Relaxed surfaces of WTa3N16Si8Cs (P-6m2)

Miller indices refer to the conventional cell with roughly a = 5.9 Å, c = 12.8 Å. A slab's termination, or an adsorbate's site, needn't be the most stable one. Unless it was free, the lattice is the bulk crystal's, which may come from another functional.

A (0001) slab (2 Cs, 32 N, 16 Si, 6 Ta and 2 W atoms), relaxed in RPBE:
58
Lattice="5.9364 0 0 0 10.2821 0 0 0 29.5371" pbc="T T F"
Cs 0 10.261 8.528
N 1.475 0.849 11.205
N 4.462 0.849 11.205
N 0 3.419 11.224
N 2.968 3.425 11.202
N 1.485 6.001 11.209
N 4.451 6.001 11.209
N 0 8.585 11.213
N 2.968 8.578 11.238
Si 0 1.726 11.8
Si 2.968 1.723 11.762
Si 1.487 4.287 11.754
Si 4.449 4.287 11.754
Si 0 6.847 11.759
Si 2.968 6.847 11.767
Si 1.49 9.423 11.812
Si 4.447 9.423 11.812
N 0 1.695 13.516
N 2.968 1.703 13.482
N 1.492 4.286 13.488
N 4.445 4.286 13.488
N 0 6.866 13.484
N 2.968 6.854 13.5
N 1.474 9.434 13.527
N 4.462 9.434 13.527
W 2.968 5.142 14.747
Ta 0 5.161 14.748
W 0 0.001 14.79
Ta 2.968 0.02 14.789
Ta 1.501 2.561 14.763
Ta 4.435 2.561 14.763
Ta 1.467 7.702 14.774
Ta 4.47 7.702 14.774
N 0 1.713 16.037
N 1.494 4.293 16.01
N 4.442 4.293 16.01
N 2.968 6.836 16.021
N 1.477 9.427 16.049
N 4.46 9.427 16.049
N 2.968 1.725 16.053
N 0 6.844 16.055
Si 1.479 4.282 17.725
Si 4.458 4.282 17.725
Si 2.968 6.867 17.737
Si 0 1.706 17.77
Si 2.968 1.706 17.778
Si 0 6.865 17.775
Si 1.481 9.428 17.783
Si 4.455 9.428 17.783
N 1.483 0.86 18.328
N 4.453 0.86 18.328
N 0 3.437 18.299
N 2.968 3.444 18.325
N 1.494 5.99 18.332
N 4.443 5.99 18.332
N 0 8.566 18.335
N 2.968 8.56 18.313
Cs 2.968 5.12 21.009

A (0001) slab with O added as an adsorbate (4 Cs, 64 N, 1 O, 32 Si, 12 Ta and 4 W atoms), relaxed in RPBE with the first 66 atoms held:
117
Lattice="5.9364 10.2821 0 -5.9364 10.2821 0 0 0 29.5371" pbc="T T F"
Cs 0 10.261 7.278
Cs 0 20.544 7.278
N 0 3.419 9.974
N -1.485 6.001 9.959
N 1.485 6.001 9.959
N -2.968 8.578 9.988
N 0 8.585 9.963
N 2.968 8.578 9.988
N -4.462 11.131 9.955
N -1.475 11.131 9.955
N 1.475 11.131 9.955
N 4.462 11.131 9.955
N -2.968 13.707 9.952
N 0 13.701 9.974
N 2.968 13.707 9.952
N -1.485 16.283 9.959
N 1.485 16.283 9.959
N 0 18.867 9.963
Si 0 1.726 10.55
Si -1.487 4.287 10.504
Si 1.487 4.287 10.504
Si -2.968 6.847 10.517
Si 0 6.847 10.509
Si 2.968 6.847 10.517
Si -2.968 12.006 10.512
Si 0 12.008 10.55
Si 2.968 12.006 10.512
Si -1.487 14.569 10.504
Si 1.487 14.569 10.504
Si 0 17.129 10.509
Si -4.447 9.423 10.562
Si -1.49 9.423 10.562
Si 1.49 9.423 10.562
Si 4.447 9.423 10.562
N -1.492 4.286 12.238
N 1.492 4.286 12.238
N 0 6.866 12.234
N -2.968 11.985 12.232
N 2.968 11.985 12.232
N -1.492 14.569 12.238
N 1.492 14.569 12.238
N 0 17.148 12.234
N 0 1.695 12.266
N -2.968 6.854 12.25
N 2.968 6.854 12.25
N -4.462 9.434 12.277
N -1.474 9.434 12.277
N 1.474 9.434 12.277
N 4.462 9.434 12.277
N 0 11.977 12.266
W 0 0.001 13.54
W -2.968 5.142 13.497
W 2.968 5.142 13.497
Ta 0 5.161 13.498
Ta -1.467 7.702 13.524
Ta 1.467 7.702 13.524
Ta -2.968 10.302 13.539
W 0 10.283 13.54
Ta 2.968 10.302 13.539
Ta -4.435 12.843 13.513
Ta -1.501 12.843 13.513
Ta 1.501 12.843 13.513
Ta 4.435 12.843 13.513
Ta 0 15.443 13.498
Ta -1.467 17.984 13.524
Ta 1.467 17.984 13.524
N 0 6.849 14.633
N 0 1.713 14.785
N -1.502 4.297 14.763
N 1.502 4.297 14.763
N -2.972 6.832 14.766
N 2.972 6.832 14.766
N -4.458 9.427 14.797
N -1.469 9.433 14.8
N 1.469 9.433 14.8
N 4.458 9.427 14.797
N -2.971 12.003 14.791
N 0 11.99 14.78
N 2.971 12.003 14.791
N -1.496 14.577 14.76
N 1.496 14.577 14.76
N 0 17.132 14.791
Si 0 1.717 16.528
Si -1.477 4.308 16.502
Si 1.477 4.308 16.502
Si -2.946 6.856 16.496
Si 2.946 6.856 16.496
Si -4.451 9.427 16.539
Si 4.451 9.427 16.539
Si -2.965 11.995 16.532
Si 0 11.99 16.527
Si 2.965 11.995 16.532
Si -1.486 14.567 16.5
Si 1.486 14.567 16.5
Si 0 17.14 16.526
Si -1.462 9.406 16.551
Si 1.462 9.406 16.551
N 0 3.444 17.035
N 0 13.717 17.032
N -1.519 5.986 17.114
N 1.519 5.986 17.114
N -2.964 8.556 17.055
N 0 8.581 17.144
N 2.964 8.556 17.055
N -4.453 11.142 17.064
N -1.484 11.138 17.057
N 1.484 11.138 17.057
N 4.453 11.142 17.064
N -2.971 13.721 17.053
N 2.971 13.721 17.053
N -1.493 16.281 17.059
N 1.493 16.281 17.059
N 0 18.848 17.073
Si 0 6.849 17.698
O 0 6.715 19.305
Cs -2.578 5.809 20.021
Cs 2.578 5.809 20.021

A (0001) slab (4 Cs, 64 N, 32 Si, 12 Ta and 4 W atoms), relaxed in RPBE with the first 66 atoms held:
116
Lattice="5.9364 10.2821 0 -5.9364 10.2821 0 0 0 29.5371" pbc="T T F"
Cs 0 10.261 7.278
Cs 0 20.544 7.278
N 0 3.419 9.974
N -1.485 6.001 9.959
N 1.485 6.001 9.959
N -2.968 8.578 9.988
N 0 8.585 9.963
N 2.968 8.578 9.988
N -4.462 11.131 9.955
N -1.475 11.131 9.955
N 1.475 11.131 9.955
N 4.462 11.131 9.955
N -2.968 13.707 9.952
N 0 13.701 9.974
N 2.968 13.707 9.952
N -1.485 16.283 9.959
N 1.485 16.283 9.959
N 0 18.867 9.963
Si 0 1.726 10.55
Si -1.487 4.287 10.504
Si 1.487 4.287 10.504
Si -2.968 6.847 10.517
Si 0 6.847 10.509
Si 2.968 6.847 10.517
Si -2.968 12.006 10.512
Si 0 12.008 10.55
Si 2.968 12.006 10.512
Si -1.487 14.569 10.504
Si 1.487 14.569 10.504
Si 0 17.129 10.509
Si -4.447 9.423 10.562
Si -1.49 9.423 10.562
Si 1.49 9.423 10.562
Si 4.447 9.423 10.562
N -1.492 4.286 12.238
N 1.492 4.286 12.238
N 0 6.866 12.234
N -2.968 11.985 12.232
N 2.968 11.985 12.232
N -1.492 14.569 12.238
N 1.492 14.569 12.238
N 0 17.148 12.234
N 0 1.695 12.266
N -2.968 6.854 12.25
N 2.968 6.854 12.25
N -4.462 9.434 12.277
N -1.474 9.434 12.277
N 1.474 9.434 12.277
N 4.462 9.434 12.277
N 0 11.977 12.266
W 0 0.001 13.54
W -2.968 5.142 13.497
W 2.968 5.142 13.497
Ta 0 5.161 13.498
Ta -1.467 7.702 13.524
Ta 1.467 7.702 13.524
Ta -2.968 10.302 13.539
W 0 10.283 13.54
Ta 2.968 10.302 13.539
Ta -4.435 12.843 13.513
Ta -1.501 12.843 13.513
Ta 1.501 12.843 13.513
Ta 4.435 12.843 13.513
Ta 0 15.443 13.498
Ta -1.467 17.984 13.524
Ta 1.467 17.984 13.524
N 0 6.849 14.63
N 0 1.714 14.785
N -1.502 4.297 14.761
N 1.502 4.297 14.761
N -2.971 6.83 14.769
N 2.971 6.83 14.769
N -4.458 9.427 14.797
N -1.467 9.433 14.801
N 1.467 9.433 14.801
N 4.458 9.427 14.797
N -2.972 12.004 14.792
N 0 11.991 14.78
N 2.972 12.004 14.792
N -1.496 14.577 14.758
N 1.496 14.577 14.758
N 0 17.132 14.793
Si 0 1.717 16.526
Si -1.476 4.316 16.497
Si 1.476 4.316 16.497
Si -2.94 6.853 16.503
Si 2.94 6.853 16.503
Si -4.449 9.424 16.539
Si 4.449 9.424 16.539
Si -2.965 11.992 16.53
Si 0 11.987 16.526
Si 2.965 11.992 16.53
Si -1.484 14.566 16.491
Si 1.484 14.566 16.491
Si 0 17.141 16.526
Si -1.457 9.404 16.555
Si 1.457 9.404 16.555
N 0 3.447 17.039
N 0 13.717 17.035
N -1.536 5.972 17.141
N 1.536 5.972 17.141
N -2.963 8.556 17.055
N 2.963 8.556 17.055
N -4.453 11.143 17.066
N -1.486 11.142 17.06
N 1.486 11.142 17.06
N 4.453 11.143 17.066
N -2.969 13.72 17.06
N 2.969 13.72 17.06
N -1.489 16.277 17.066
N 1.489 16.277 17.066
N 0 18.848 17.074
N 0 8.596 17.161
Si 0 6.863 17.863
Cs -2.779 5.316 19.854
Cs 2.779 5.316 19.854
